Relaxed structures from a DFT study of gaseous TiBr2; name: titanium dibromide

They can include metastable forms and fragments. An ion may have rearranged or come apart. Learned potentials proposed many of the starting structures.

The neutral form of TiBr2 (2 Br and 1 Ti atoms, triplet), relaxed in ωB97X-D3(BJ):
3
pbc="F F F"
Ti 0 0 0
Br -1.987 0.546 1.216
Br 1.987 -0.546 -1.216

The cation of TiBr2 (2 Br and 1 Ti atoms, charge +1, doublet), relaxed in ωB97X-D3(BJ):
3
pbc="F F F"
Ti 0.403 0.345 0.501
Br -1.845 0.284 0.757
Br 1.442 -0.629 -1.258

The anion of TiBr2 (2 Br and 1 Ti atoms, charge -1, quartet), relaxed in ωB97X-D3(BJ):
3
pbc="F F F"
Ti 0 -0.001 0
Br -2.105 0.538 1.298
Br 2.105 -0.536 -1.299
